Relaxed structures: amorphous SiO2/HfO2 with an oxide layer of 75% Y and 25% Ce

Each slab has the added oxide between SiO2 below and HfO2 above. Learned potentials melted, quenched and relaxed it. DFT then relaxed only its middle, for up to 12 steps.

A slab (Ce2Hf24O109Si24Y6), relaxed in r2SCAN:
165
Lattice="10.5 0 0 0 10.5 0 0 0 29" pbc="T T F"
O 6.974 1.133 5.002
O 1.548 0.157 5.226
O 4.211 0.313 5.183
O 9.504 0.503 5.192
O 8.792 3.213 5.192
Si 8.408 1.641 5.591
O 10.424 8.464 5.72
O 9.564 5.928 5.84
Si 5.689 0.572 5.853
Si 2.854 0.858 5.898
Si 0.152 10.073 5.886
O 3.076 2.492 5.973
Si 8.686 4.574 6.137
O 7.142 5.053 6.119
O 6.045 9.573 6.347
Si 9.586 7.378 6.617
O 4.683 4.481 6.736
O 8.088 7.968 6.716
O 5.433 1.809 6.889
Si 4.251 2.934 7.035
O 8.391 1.663 7.225
Si 5.97 5.375 7.182
O 5.741 6.997 7.261
Si 6.633 8.383 7.26
O 2.651 0.529 7.509
O 0.215 10.229 7.521
O 0.504 2.255 7.564
O 9.149 4.119 7.631
Si 9.465 2.589 8.027
Si 1.196 0.878 8.142
O 10.138 7.206 8.15
O 3.826 2.789 8.575
O 6.43 4.784 8.618
O 6.766 9.087 8.702
O 2.115 7.767 9.039
Si 0.671 7.195 9.409
O 1.183 0.655 9.736
O 9.634 2.366 9.657
O 7.53 6.918 9.781
Si 3.335 3.1 10.085
Si 6.931 5.415 10.071
Si 7.127 8.437 10.11
O 1.704 3.039 10.293
O 0.475 5.854 10.256
Si 0.511 1.976 10.447
O 3.617 4.59 10.537
O 0.321 8.397 10.611
O 8.363 9.26 10.72
O 8.034 4.555 10.815
Y 2.757 8.836 10.752
O 4.078 1.955 11.002
O 5.732 5.788 11.096
O 5.883 8.684 11.153
Si 4.184 5.711 11.557
O 3.378 7.062 11.559
Si 9.555 8.63 11.609
Y 9.758 5.19 11.839
O 0.191 1.683 11.994
O 6.095 0.567 12.323
O 9.114 7.259 12.325
O 1.969 10.134 12.294
Si 4.929 1.748 12.377
Si 6.003 9.416 12.615
O 5.739 3.101 12.7
O 9.879 9.792 12.701
Si 0.651 0.307 12.806
O 4.176 5.143 13.093
O 4.538 9.256 13.306
O 3.886 1.279 13.539
O 7.197 8.973 13.583
Si 5.386 4.298 13.762
O 9.631 5.317 14.057
O 6.633 5.219 14.268
O 0.589 0.727 14.364
Y 8.279 6.972 14.443
Si 4.144 10.413 14.412
Ce 7.904 0.805 14.628
O 4.848 3.607 15.133
O 7.242 2.608 15.155
O 5.48 0.253 15.345
O 1.555 3.266 15.253
O 10.047 8.082 15.414
Si 0.746 1.893 15.521
O 3.112 9.908 15.524
O 9.733 2.383 15.801
Y 10.259 4.623 15.979
Hf 6.663 4.209 16.27
O 8.26 10.466 16.326
Ce 0.905 9.097 16.429
Y 3.185 4.238 16.451
O 8.124 5.614 16.586
O 1.454 1.024 16.667
O 1.609 5.724 16.693
O 5.108 5.381 16.847
O 4.771 8.282 17.105
Hf 4.772 10.148 17.184
O 7.06 3.059 17.958
O 2.22 8.158 18.113
Y 8.44 1.146 18.21
O 2.805 2.915 18.193
O 0.005 10.185 18.167
O 10.107 5.045 18.26
Hf 5.067 6.727 18.302
O 6.985 7.763 18.321
O 10.092 7.571 18.41
O 10.296 2.326 18.52
O 6.223 10.469 18.54
O 3.339 0.056 18.585
Hf 1.302 6.315 18.618
Hf 1.5 1.219 18.72
Hf 8.41 6.3 18.711
O 3.41 5.63 18.924
O 6.392 5.486 19.182
Hf 6.848 9.035 19.844
Hf 6.798 3.67 19.916
Hf 10.153 3.74 19.925
Hf 3.083 3.849 19.944
Hf 2.899 9.001 19.869
Hf 10.17 9.036 19.881
O 8.504 10.179 19.874
O 1.313 4.948 20.138
O 4.844 8.081 20.125
O 8.518 4.927 20.191
O 1.366 10.262 20.241
O 4.917 2.938 20.339
O 8.371 2.415 20.365
O 1.536 2.458 20.423
O 1.393 7.66 20.411
O 8.451 7.68 20.402
O 3.161 3.663 22.047
O 3.165 8.91 22.042
O 6.673 8.911 22.044
O 10.168 8.911 22.043
O 6.673 3.661 22.05
O 10.169 3.663 22.05
O 3.164 1.134 22.242
O 6.669 1.133 22.24
O 10.166 1.135 22.245
O 3.167 6.383 22.243
O 6.665 6.381 22.239
O 10.165 6.382 22.243
Hf 1.415 2.25 22.534
Hf 4.916 2.248 22.526
Hf 8.418 2.252 22.532
Hf 1.415 7.497 22.525
Hf 4.917 7.498 22.527
Hf 8.416 7.499 22.525
Hf 3.165 4.911 23.634
Hf 6.666 4.914 23.633
Hf 10.165 4.912 23.636
Hf 3.165 10.158 23.629
Hf 6.668 10.162 23.629
Hf 10.166 10.159 23.631
O 1.418 3.615 24.01
O 4.913 3.616 23.998
O 8.421 3.617 24.009
O 1.418 8.862 23.999
O 4.917 8.866 23.998
O 8.419 8.865 24
O 1.415 0.805 24.06
O 4.917 0.807 24.052
O 8.415 0.809 24.059
O 1.414 6.059 24.057
O 4.917 6.059 24.06
O 8.412 6.06 24.057

A slab (Ce2Hf24O109Si24Y6), relaxed in r2SCAN:
165
Lattice="10.5 0 0 0 10.5 0 0 0 29" pbc="T T F"
O 3.003 5.303 5.094
O 2.218 7.992 5.127
O 0.328 6.162 5.327
O 0.389 10.054 5.364
O 3.948 2.685 5.647
Si 1.937 6.441 5.632
O 3.007 0.001 5.656
O 8.006 0.011 5.785
Si 4.059 4.326 5.939
O 5.602 4.932 5.874
O 9.13 8.247 5.853
Si 1.809 9.397 5.889
O 8.254 5.712 6.091
Si 9.46 9.825 6.148
Si 9.542 6.713 6.205
Si 3.913 1.186 6.366
O 5.473 0.71 6.522
Si 6.841 5.403 6.871
Si 6.946 0.243 7.028
O 2.064 6.485 7.257
O 3.537 4.511 7.42
O 1.465 8.93 7.452
O 9.767 10.467 7.638
O 6.519 6.773 7.694
O 10.076 6.903 7.731
O 3.166 1.264 7.811
O 7.048 4.171 7.926
O 6.835 9.361 7.898
O 7.665 1.368 7.979
Si 1.074 7.456 8.092
Si 3.369 2.972 8.327
Si 9.141 1.09 8.654
Si 6.793 7.977 8.753
O 10.055 2.446 8.89
O 4.848 2.941 8.984
O 2.105 3.145 9.282
Si 6.106 3.931 9.257
O 8.259 7.864 9.436
O 1.489 7.622 9.648
O 5.556 7.85 9.746
O 5.524 5.324 9.921
Si 0.726 2.68 10.029
O 8.709 0.425 10.152
O 6.968 3.261 10.448
O 0.912 1.208 10.749
O 3.556 8.987 10.828
O 6.228 9.955 10.756
Si 8.642 7.423 10.936
O 0.385 3.816 11.068
Si 2.171 8.127 11.051
Si 5.127 8.767 11.06
Si 5.968 6.082 11.305
O 7.569 6.287 11.327
Si 7.741 10.29 11.287
O 10.067 7.036 11.487
O 8.322 8.819 11.817
O 1.287 9.291 11.82
Si 6.695 3.405 12.041
Si 0.992 0.375 12.126
O 2.316 6.894 12.064
O 5.329 7.424 12.068
O 5.792 4.813 12.367
Y 0.889 5.291 12.443
O 5.577 2.302 12.509
O 7.478 0.613 12.669
O 8.102 3.442 12.76
O 5.075 10.043 13.044
O 10.207 0.102 13.071
O 2.029 1.205 13.104
Si 5.955 0.898 13.267
Y 9.903 8.276 13.509
O 2.64 3.85 13.562
O 9.743 5.854 13.812
Si 1.811 2.545 14.038
O 0.22 2.999 14.078
Hf 8.885 4.18 14.462
Ce 4.559 4.915 14.515
O 5.873 1.282 14.84
Y 4.869 8.706 14.769
O 5.288 6.666 14.881
O 6.905 4.338 14.981
Y 9.86 0.92 15.059
O 8.725 9.444 15.138
O 0.368 7.953 15.402
O 8.424 2.341 15.499
O 2.246 5.895 15.475
O 2.813 8.587 15.509
O 2.095 2.054 15.579
Si 1.784 7.391 15.992
Hf 6.589 2.679 16.139
O 9.757 4.507 16.409
O 4.799 4.004 16.463
O 4.896 9.74 16.613
Y 2.784 0.051 16.724
Hf 9.367 8.837 16.938
O 0.285 10.394 16.858
Ce 1.47 4.188 16.953
O 9.473 6.971 17.482
O 1.55 7.268 17.594
O 7.058 1.418 17.795
O 7.134 3.891 17.764
O 4.143 6.768 17.847
O 4.125 1.305 17.933
O 0.547 2.446 18.038
Hf 8.719 5.204 18.018
O 6.971 6.351 17.977
O 7.529 9.142 18.025
Hf 5.286 5.205 18.195
Hf 5.786 10.421 18.23
O 2.974 3.985 18.521
O 2.561 9.535 18.748
O 0.302 5.012 18.798
O 10.037 8.94 19.01
Y 0.542 0.256 19.076
Hf 0.32 7.13 19.249
Hf 3.622 7.891 19.366
Hf 3.805 2.456 19.52
Hf 7.203 2.598 19.487
Hf 7.1 7.702 19.479
O 5.44 3.726 19.61
O 5.418 8.967 19.552
O 8.71 3.968 19.705
Hf 0.046 3.211 19.78
O 5.634 1.223 20.029
O 9.217 1.484 19.98
O 5.496 6.478 20.031
O 8.889 6.602 19.967
O 1.96 1.667 20.095
O 2.113 6.727 20.098
O 0.285 2.567 21.682
O 3.787 2.565 21.685
O 7.284 2.566 21.682
O 0.294 7.813 21.666
O 3.787 7.813 21.669
O 7.29 7.816 21.668
O 0.29 0.04 21.87
O 3.788 0.038 21.873
O 7.287 0.04 21.877
O 0.289 5.286 21.866
O 3.79 5.283 21.868
O 7.289 5.287 21.861
Hf 2.04 6.401 22.149
Hf 5.539 6.402 22.147
Hf 9.039 6.404 22.147
Hf 2.039 1.154 22.164
Hf 5.538 1.155 22.169
Hf 9.039 1.155 22.166
Hf 0.287 3.819 23.264
Hf 3.789 3.818 23.267
Hf 7.288 3.822 23.262
Hf 0.29 9.062 23.254
Hf 3.788 9.062 23.257
Hf 7.289 9.064 23.258
O 2.034 2.52 23.639
O 5.54 2.523 23.642
O 9.036 2.525 23.638
O 2.038 7.765 23.625
O 5.542 7.77 23.62
O 9.041 7.771 23.62
O 2.039 4.963 23.682
O 5.54 4.967 23.683
O 9.036 4.969 23.681
O 2.039 10.207 23.686
O 5.535 10.21 23.692
O 9.042 10.211 23.687

A slab (Ce2Hf24O109Si24Y6), relaxed in r2SCAN:
165
Lattice="10.5 0 0 0 10.5 0 0 0 29" pbc="T T F"
O 7.656 1.917 5.238
O 2.867 2.865 5.202
O 5.545 3.432 5.169
O 0.218 3.483 5.164
O 0.972 0.906 5.3
O 0.403 8.743 5.357
O 8.999 10.304 5.357
O 10.279 6.094 5.475
O 8.203 4.44 5.573
Si 1.363 2.436 5.691
Si 7.058 3.302 5.785
Si 9.795 4.607 5.924
O 2.228 7.192 5.887
Si 0.024 10.211 5.879
Si 4.264 2.882 6.048
Si 7.805 0.562 6.102
Si 0.621 7.326 6.098
O 6.435 10.212 6.098
O 4.045 9.175 6.347
O 4.459 1.349 6.577
Si 3.308 7.849 6.896
Si 5.028 10.358 6.88
O 4.31 6.599 7.186
O 1.403 2.57 7.312
O 4.238 3.925 7.306
O 6.815 3.069 7.356
O 10.083 4.404 7.536
O 0.079 10.281 7.516
O 8.265 0.832 7.647
O 2.075 5.135 7.717
O 0.199 7.421 7.682
Si 3.682 5.298 7.939
Si 1.043 3.939 8.112
O 2.537 8.238 8.285
O 5.268 10.115 8.46
Si 9.358 0.05 8.568
Si 0.76 8.561 8.669
Si 6.711 3.336 8.961
O 9.427 8.974 8.971
O 6.775 4.939 9.324
O 5.299 2.617 9.372
O 3.919 5.649 9.498
O 1.151 3.408 9.656
O 9.911 0.702 9.96
O 7.763 2.657 10.027
Si 5.466 9.697 9.959
O 4.799 8.245 10.147
O 7.076 9.604 10.112
O 1.052 9.029 10.183
Si 4.307 6.779 10.614
O 7.826 7.055 10.728
Si 4.836 2.047 10.806
Si 6.986 5.677 10.792
O 4.8 0.404 10.856
Si 10.441 9.994 11.002
O 3.383 2.726 11.155
Si 1.817 3.382 11.151
Si 7.741 8.611 11.229
O 5.53 6.06 11.405
O 1.752 4.951 11.496
O 3.096 7.068 11.625
Si 7.561 2.955 11.655
O 9.204 9.135 11.657
O 7.654 4.589 11.784
O 5.941 2.544 11.921
O 0.791 10.466 12.25
O 6.699 8.803 12.449
O 1.257 2.654 12.476
Si 2.336 5.977 12.587
O 8.546 2.276 12.698
O 3.416 5.198 13.531
O 1.278 6.822 13.458
Y 1.694 9.095 13.622
Hf 5.446 9.502 13.826
O 4.258 0.713 13.865
Ce 3.486 2.677 13.913
O 3.739 8.43 13.973
Ce 10.236 2.473 14.212
O 10.409 4.388 14.469
O 6.798 10.482 14.919
Y 4.381 6.583 14.972
O 6.066 7.896 14.974
O 1.121 0.317 15.069
O 0.134 8.464 15.217
O 2.208 3.032 15.419
O 4.923 3.208 15.484
Y 0.442 6.21 15.539
Y 7.981 8.636 15.646
O 8.535 2.823 15.902
Y 6.519 1.802 15.953
Si 0.369 9.837 16.107
O 2.592 6.845 16.164
O 8.798 6.704 16.282
O 9.325 10.333 16.366
Y 3.486 3.287 17.29
O 1.327 9.465 17.416
O 4.826 1.234 17.625
O 4.853 5.466 17.567
O 7.048 9.167 17.59
O 10.158 5.014 17.742
Hf 8.949 3.286 17.817
O 2.245 1.621 17.949
O 4.243 8.621 17.895
O 10.009 1.586 18.035
O 2.297 4.948 18.021
Hf 3.279 6.724 18.047
O 7.398 1.833 18.133
Hf 3.171 10.395 18.192
Hf 8.694 6.529 18.258
O 9.464 8.508 18.258
Hf 8.589 10.451 18.369
O 7.567 4.681 18.452
Hf 5.878 8.694 19.239
Hf 5.833 5.252 19.337
O 7.017 7.012 19.299
O 1.785 7.062 19.338
Hf 5.828 1.47 19.406
Hf 0.891 1.678 19.513
Hf 0.876 4.971 19.481
Hf 0.577 8.662 19.454
O 5.017 3.359 19.646
O 1.91 10.263 19.75
O 9.839 3.401 19.836
O 7.071 10.342 19.777
O 4.521 10.397 19.834
O 1.9 3.324 19.936
O 9.879 6.676 19.921
O 4.546 6.833 19.853
O 9.857 10.394 19.946
O 0.49 1.602 21.547
O 5.739 1.601 21.545
O 0.492 5.103 21.548
O 5.742 5.104 21.547
O 0.491 8.602 21.546
O 5.742 8.602 21.547
O 3.213 1.6 21.741
O 8.463 1.6 21.74
O 3.212 5.098 21.742
O 8.464 5.099 21.742
O 3.214 8.598 21.742
O 8.463 8.599 21.742
Hf 4.327 3.349 22.03
Hf 9.578 3.349 22.03
Hf 4.328 6.849 22.031
Hf 9.577 6.85 22.03
Hf 4.326 10.349 22.029
Hf 9.577 10.349 22.029
Hf 1.741 1.598 23.13
Hf 6.99 1.598 23.13
Hf 1.741 5.097 23.133
Hf 6.992 5.097 23.132
Hf 1.742 8.596 23.132
Hf 6.991 8.597 23.13
O 0.445 3.351 23.504
O 5.696 3.352 23.502
O 0.445 6.853 23.506
O 5.694 6.852 23.506
O 0.445 10.351 23.503
O 5.695 10.353 23.503
O 2.887 3.348 23.556
O 8.137 3.347 23.555
O 2.886 6.845 23.555
O 8.136 6.847 23.554
O 2.887 10.347 23.552
O 8.137 10.347 23.553

A slab (Ce2Hf24O109Si24Y6), relaxed in r2SCAN:
165
Lattice="10.5 0 0 0 10.5 0 0 0 29" pbc="T T F"
O 1.528 5.65 5.233
O 10.086 7.745 5.332
O 2.357 2.89 5.435
O 7.409 8.107 5.421
O 4.692 8.739 5.374
O 2.846 0.21 5.482
O 0.362 1.265 5.508
O 3.949 4.829 5.858
Si 0.961 7.053 5.915
O 2.122 8.178 5.853
O 8.904 10.155 5.902
Si 1.901 1.433 5.996
Si 2.369 4.428 5.988
O 8.444 2.309 6.134
O 6.804 4.389 6.147
Si 8.849 8.543 6.054
Si 3.306 9.261 6.08
Si 5.981 8.136 6.184
Si 9.491 1.085 6.354
Si 5.364 5.053 6.628
O 5.612 6.641 6.668
Si 8.04 3.655 6.957
O 9.398 4.539 7.209
O 1.598 4.3 7.444
O 0.579 6.617 7.432
O 6.166 9.104 7.492
O 1.927 1.31 7.629
O 8.875 8.168 7.628
O 3.611 9.394 7.68
O 9.86 1.13 7.941
Si 0.256 5.11 7.947
O 5.057 4.369 8.059
O 7.438 3.297 8.434
Si 4.966 9.235 8.571
Si 0.757 1.27 8.746
Si 6.189 4.072 9.211
Si 8.856 8.547 9.187
O 4.821 7.859 9.431
O 0.179 5.287 9.544
O 8.063 9.923 9.486
O 10.4 8.532 9.629
O 5.415 10.434 9.574
O 1.326 0.12 9.725
O 0.484 2.536 9.701
O 6.857 5.382 9.878
O 3.563 5.639 10.242
O 8.191 7.461 10.156
O 2.446 8.21 10.239
Si 1.157 9.151 10.371
O 5.298 3.523 10.459
Si 3.75 7.247 10.498
Si 6.815 10.316 10.457
O 2.847 3.023 10.703
Si 3.919 4.22 11.028
Si 7.681 6.201 10.981
O 7.139 1.242 11.148
Si 1.304 2.783 11.057
Si 0.096 5.487 11.152
O 8.997 5.332 11.501
O 6.557 9.267 11.643
O 0.779 4.129 11.792
O 0.781 6.713 11.875
O 4.228 7.465 12.017
O 0.871 9.501 11.951
O 1.12 1.668 12.212
O 7.008 6.477 12.42
O 9.247 0.407 12.498
Si 7.843 1.306 12.635
O 3.835 4.53 12.605
Si 0.338 0.341 12.816
Y 4.762 9.623 13.039
O 8.082 2.795 13.052
Y 7.74 8.615 13.527
Hf 1.231 7.878 13.578
O 6.971 0.423 13.706
Hf 4.601 6.284 13.738
O 2.81 9.117 13.706
Y 8 4.764 13.758
O 9.788 8.206 13.861
Y 1.817 3.96 14.058
O 2.511 6.261 14.152
O 0.745 0.113 14.31
O 10.231 4.526 14.332
O 5.861 4.823 14.329
O 5.629 8.059 14.283
O 4.473 0.299 14.808
O 2.464 1.987 15.25
O 8.749 6.373 15.474
Hf 2.636 10.31 15.457
O 1.221 8.219 15.64
O 7.582 8.959 15.727
Y 6.298 1.025 15.836
O 4.637 6.356 15.812
O 7.735 4.024 15.997
O 1.867 4.41 16.165
Hf 9.732 4.636 16.218
O 9.95 2.605 16.334
Hf 5.805 4.649 16.367
Ce 9.582 8.142 16.448
O 5.081 2.741 16.512
Y 2.496 6.619 16.509
Hf 5.843 8.054 16.603
O 3.75 8.669 16.598
O 10.146 10.393 17.092
Ce 2.886 2.766 17.155
Si 9.578 1.438 17.344
O 5.734 10.04 17.338
O 2.854 0.47 17.433
O 0.243 6.027 17.378
O 6.715 6.17 17.363
O 7.936 1.193 17.558
O 3.971 4.817 17.742
O 7.536 8.385 18.392
Hf 3.759 9.385 18.61
O 10.486 1.744 18.661
O 2.489 7.46 18.693
O 5.036 7.643 18.702
O 10.438 8.33 18.662
Hf 7.141 10.272 18.946
Hf 0.295 10.321 19.18
Hf 0.463 6.531 19.332
Hf 7.155 6.569 19.317
Hf 3.833 6.014 19.363
O 9.001 5.775 19.536
O 1.985 5.166 19.786
O 5.683 5.265 19.838
O 2.166 10.002 19.788
O 5.351 10.162 19.792
O 8.932 10.232 19.867
O 0.274 1.111 21.459
O 3.775 1.11 21.461
O 7.277 1.112 21.46
O 0.277 6.359 21.459
O 3.776 6.36 21.456
O 7.276 6.362 21.458
O 0.28 3.834 21.655
O 3.778 3.833 21.656
O 7.278 3.835 21.654
O 0.282 9.085 21.657
O 3.778 9.083 21.657
O 7.278 9.085 21.655
Hf 2.029 4.948 21.943
Hf 5.528 4.949 21.942
Hf 9.029 4.948 21.941
Hf 2.031 10.198 21.946
Hf 5.528 10.199 21.945
Hf 9.03 10.198 21.944
Hf 0.279 2.362 23.044
Hf 3.778 2.363 23.045
Hf 7.279 2.363 23.044
Hf 0.279 7.612 23.043
Hf 3.778 7.611 23.043
Hf 7.277 7.612 23.043
O 2.026 1.07 23.416
O 5.528 1.07 23.416
O 9.029 1.066 23.416
O 2.03 6.319 23.413
O 5.526 6.319 23.413
O 9.027 6.316 23.413
O 2.029 3.511 23.473
O 5.529 3.51 23.47
O 9.028 3.508 23.466
O 2.029 8.76 23.475
O 5.528 8.76 23.471
O 9.029 8.757 23.466

A slab (Ce2Hf24O109Si24Y6), relaxed in r2SCAN:
165
Lattice="10.5 0 0 0 10.5 0 0 0 29" pbc="T T F"
O 2.196 9.582 5.056
O 3.457 1.497 5.195
O 4.907 9.695 5.214
O 2.229 6.995 5.341
O 3.56 4.339 5.438
O 10.252 8.343 5.571
Si 3.481 10.419 5.626
Si 1.383 8.343 5.775
O 7.583 8.795 5.826
Si 3.714 2.834 6.125
Si 2.72 5.62 6.105
O 10.402 2.577 6.336
Si 6.082 9.27 6.291
O 9.355 0.16 6.411
O 1.267 4.969 6.425
Si 9.071 9.065 6.482
O 5.261 2.635 6.645
O 6.335 0.138 7.106
Si 0.986 3.529 7.099
Si 9.438 1.567 7.192
O 2.467 2.821 7.222
O 5.471 8.047 7.155
O 7.912 2.169 7.345
O 3.37 10.364 7.266
O 3.667 6.087 7.351
O 1.453 8.596 7.381
Si 6.341 1.71 7.461
O 9.073 8.654 8.07
Si 4.519 7.212 8.163
Si 2.511 9.425 8.284
O 0.241 3.894 8.473
O 10.253 1.353 8.586
O 9.43 6.233 8.811
O 3.45 8.221 8.874
O 5.849 1.718 9.002
O 5.432 6.656 9.397
Si 9.272 7.73 9.38
O 1.716 10.296 9.411
Si 10.292 5.037 9.462
Si 0.513 0.806 9.89
O 1.129 5.646 10.161
O 7.887 7.73 10.221
O 0.084 8.014 10.33
Si 6.086 2.17 10.529
O 9.371 4.383 10.625
Si 6.322 7.456 10.564
O 5.689 8.965 10.723
O 9.807 0.179 10.798
O 1.138 2.021 10.757
O 5.522 3.615 10.775
O 7.67 1.911 10.851
Si 0.97 6.907 11.231
O 5.349 1.007 11.61
Si 8.603 0.85 11.659
Y 4.338 5.127 11.736
O 6.158 6.582 11.888
O 2.383 7.089 11.912
Si 5.978 9.974 11.955
O 3.052 3.264 12.084
Si 9.748 4.764 12.147
O 7.589 10.155 12.124
Si 1.526 2.744 12.165
O 10.207 6.366 12.258
O 0.574 3.977 12.585
O 9.188 1.642 12.933
O 8.518 4.598 13.13
O 5.364 9.41 13.324
O 1.523 1.765 13.445
Y 4.004 1.75 13.525
O 5.218 3.903 13.461
Ce 8.145 7.012 13.872
O 4.32 6.285 13.973
O 3.105 10.175 14.172
O 0.345 9.78 14.304
Hf 4 8.279 14.45
Ce 7.58 2.917 14.481
Si 5.307 5.115 14.538
Hf 10.3 1.182 14.667
O 5.823 1.6 14.769
O 6.839 5.439 14.813
O 7.807 8.669 14.843
Si 1.762 9.866 15.098
O 9.607 3.117 15.241
O 8.377 0.969 15.302
O 9.287 6.544 15.523
O 2.251 8.397 15.66
Y 6.66 10.207 15.822
O 1.506 0.754 15.944
O 2.15 4.189 15.908
O 4.793 4.489 15.927
Y 0.107 4.908 15.965
O 5.139 8.353 15.955
Si 3.42 4.723 16.701
O 3.362 6.184 17.416
O 0.351 6.244 17.689
O 6.894 6.383 17.748
Y 8.84 7.516 17.712
O 6.979 9.003 17.745
O 3.821 1.105 17.802
O 6.983 1.092 17.799
Y 1.734 2.143 17.842
O 10.344 3.697 17.835
O 0.181 8.887 17.833
O 10.249 1.097 17.853
O 7.045 3.598 17.929
O 3.642 3.698 17.964
Hf 5.367 7.691 18.054
O 3.546 8.761 18.08
Hf 1.789 7.708 18.16
Hf 5.358 2.278 18.405
Hf 8.735 2.325 18.361
Hf 7.025 5.087 19.336
Hf 0.087 5 19.427
O 8.837 6.07 19.404
Hf 10.485 10.207 19.388
Hf 3.556 10.268 19.425
O 1.795 0.785 19.484
O 5.144 6.169 19.496
Hf 7.093 10.175 19.461
Hf 3.468 5.029 19.582
O 1.866 6.235 19.651
O 5.349 0.892 19.821
O 8.704 0.928 19.793
O 1.775 3.658 19.849
O 5.409 8.832 19.825
O 8.773 8.885 19.797
O 5.287 3.636 19.926
O 8.813 3.613 19.92
O 1.741 8.842 19.889
O 0.043 10.015 21.543
O 3.54 10.014 21.543
O 7.042 10.015 21.545
O 0.044 4.767 21.561
O 3.543 4.766 21.562
O 7.045 4.768 21.561
O 0.044 7.489 21.744
O 3.545 7.489 21.746
O 7.044 7.489 21.745
O 0.045 2.244 21.752
O 3.548 2.241 21.752
O 7.047 2.244 21.753
Hf 1.797 3.358 22.048
Hf 5.296 3.358 22.048
Hf 8.795 3.359 22.047
Hf 1.794 8.606 22.028
Hf 5.295 8.606 22.027
Hf 8.795 8.605 22.028
Hf 0.045 0.769 23.131
Hf 3.546 0.767 23.131
Hf 7.046 0.769 23.132
Hf 0.044 6.025 23.141
Hf 3.544 6.026 23.142
Hf 7.044 6.026 23.142
O 1.792 4.733 23.516
O 5.294 4.734 23.516
O 8.793 4.733 23.517
O 1.796 9.98 23.496
O 5.293 9.98 23.495
O 8.797 9.978 23.496
O 1.796 1.919 23.567
O 5.298 1.918 23.57
O 8.796 1.918 23.57
O 1.793 7.175 23.561
O 5.294 7.176 23.563
O 8.794 7.175 23.563

A slab (Ce2Hf24O109Si24Y6), relaxed in r2SCAN:
165
Lattice="10.5 0 0 0 10.5 0 0 0 29" pbc="T T F"
O 2.8 1.732 5.055
O 3.78 4.45 5.148
O 2.109 9.531 5.287
O 5.702 6.305 5.403
O 2.849 6.98 5.48
Si 3.501 2.99 5.837
Si 4.111 5.93 5.799
O 8.087 7.658 5.873
Si 2.239 0.499 5.986
Si 1.842 8.138 6.129
O 0.204 7.961 6.186
O 4.866 2.257 6.327
O 8.111 5.045 6.276
Si 7.133 6.383 6.275
O 0.777 1.049 6.412
O 9.102 10.183 6.391
Si 9.228 8.556 6.643
O 8.94 2.442 6.7
Si 9.775 1.052 7
O 2.535 3.349 7.102
O 3.264 0.193 7.267
Si 8.142 3.76 7.301
O 4.159 5.885 7.423
O 6.579 3.515 7.579
O 2.259 8.384 7.698
Si 5.511 2.351 7.802
O 6.653 6.576 7.818
O 4.837 8.443 7.831
O 8.918 8.432 8.233
Si 3.508 9.333 8.161
Si 5.133 6.892 8.266
O 6.283 1.079 8.447
O 9.939 0.973 8.62
Si 2.794 3.078 8.671
O 8.663 4.085 8.812
O 4.367 2.756 8.87
O 1.832 1.867 9.035
O 2.454 4.333 9.7
Si 8.398 8.59 9.748
O 7.117 9.571 9.735
O 3.248 9.67 9.707
Si 0.51 1.416 9.788
O 4.992 6.407 9.765
Si 6.672 0.606 9.918
Si 8.688 3.126 10.136
O 7.866 1.733 10.185
O 8.042 7.12 10.328
O 10.24 2.664 10.544
O 1.09 0.343 10.872
O 9.341 9.28 10.92
Si 2.191 9.605 10.936
O 5.657 0.858 11.094
O 1.484 8.239 11.265
O 8.13 3.879 11.43
Si 2.523 4.428 11.36
Si 4.977 6.418 11.358
O 4.639 7.941 11.723
O 2.684 2.938 11.884
O 3.856 5.345 11.859
Si 7.84 6.853 11.93
O 1.26 5.158 12.13
O 6.407 6.059 12.063
O 3.115 9.961 12.302
Y 6.64 2.228 12.415
Si 8.75 9.509 12.443
O 9.176 6.247 12.605
O 7.633 8.338 12.609
O 8.189 0.5 12.685
Y 9.812 4.081 12.863
Y 0.817 7.266 13.027
Si 4.01 8.723 12.987
Y 2.585 1.449 13.382
O 9.891 9.319 13.627
O 4.92 1.85 13.723
O 3.009 7.644 13.679
O 0.421 2.199 13.942
O 8.175 2.77 13.924
O 5.176 9.238 13.955
Hf 9.181 1.251 14.456
O 5.315 4.352 14.557
Y 3.825 5.857 14.766
Si 4.695 2.911 14.932
O 3.042 3.005 14.985
O 9.699 4.762 14.99
O 2.449 10.458 15.071
O 0.61 7.699 15.295
O 7.954 10.163 15.404
O 1.88 5.404 15.536
O 7.949 7.448 15.459
Hf 6.264 8.926 15.615
Hf 9.458 8.709 15.79
O 5.134 7.186 15.903
Y 1.066 3.355 16
O 9.59 1.966 16.289
O 5.26 2.422 16.348
Si 3.147 9.845 16.343
Ce 8.503 5.473 16.403
O 4.781 10.098 16.477
O 2.792 8.335 16.889
Hf 1.318 6.732 16.963
O 9.786 7.373 17.417
O 9.76 9.996 17.425
O 0.122 4.907 17.469
O 2.815 0.216 17.734
O 6.554 5.504 17.675
O 3.26 5.84 17.732
O 6.643 8.441 17.654
Hf 4.486 1.562 17.904
O 2.653 2.981 17.866
Hf 5.045 6.852 17.907
Hf 8.728 1.347 17.978
O 6.658 0.856 18.097
O 8.059 3.308 18.22
O 10.206 2.172 19.031
O 1.483 7.805 18.973
O 4.952 3.04 19.17
Hf 3.171 4.345 19.162
Ce 10.119 8.862 19.232
Hf 6.358 9.718 19.191
Hf 10.014 4.091 19.279
Hf 6.61 4.245 19.251
O 4.68 8.261 19.315
Hf 2.894 9.29 19.255
O 4.633 0.249 19.689
O 4.91 5.512 19.725
O 8.322 10.342 19.703
O 1.329 4.989 19.787
O 8.361 5.281 19.82
O 1.229 10.278 19.833
O 3.052 4.096 21.408
O 6.552 4.095 21.41
O 10.052 4.097 21.411
O 3.053 9.344 21.408
O 6.552 9.345 21.409
O 10.051 9.346 21.408
O 3.052 1.372 21.604
O 6.553 1.372 21.606
O 10.052 1.373 21.605
O 3.052 6.622 21.606
O 6.554 6.622 21.605
O 10.053 6.624 21.602
Hf 1.301 0.26 21.89
Hf 4.803 0.259 21.893
Hf 8.301 0.261 21.893
Hf 1.302 5.51 21.893
Hf 4.802 5.51 21.893
Hf 8.303 5.509 21.893
Hf 3.053 2.845 22.991
Hf 6.552 2.847 22.994
Hf 10.053 2.846 22.994
Hf 3.053 8.096 22.993
Hf 6.554 8.095 22.992
Hf 10.053 8.095 22.991
O 1.302 1.699 23.416
O 4.802 1.699 23.417
O 8.303 1.701 23.418
O 1.305 4.14 23.365
O 4.798 4.14 23.366
O 8.299 4.142 23.368
O 1.301 6.949 23.418
O 4.803 6.949 23.418
O 8.305 6.949 23.418
O 1.301 9.39 23.364
O 4.802 9.39 23.366
O 8.301 9.39 23.366
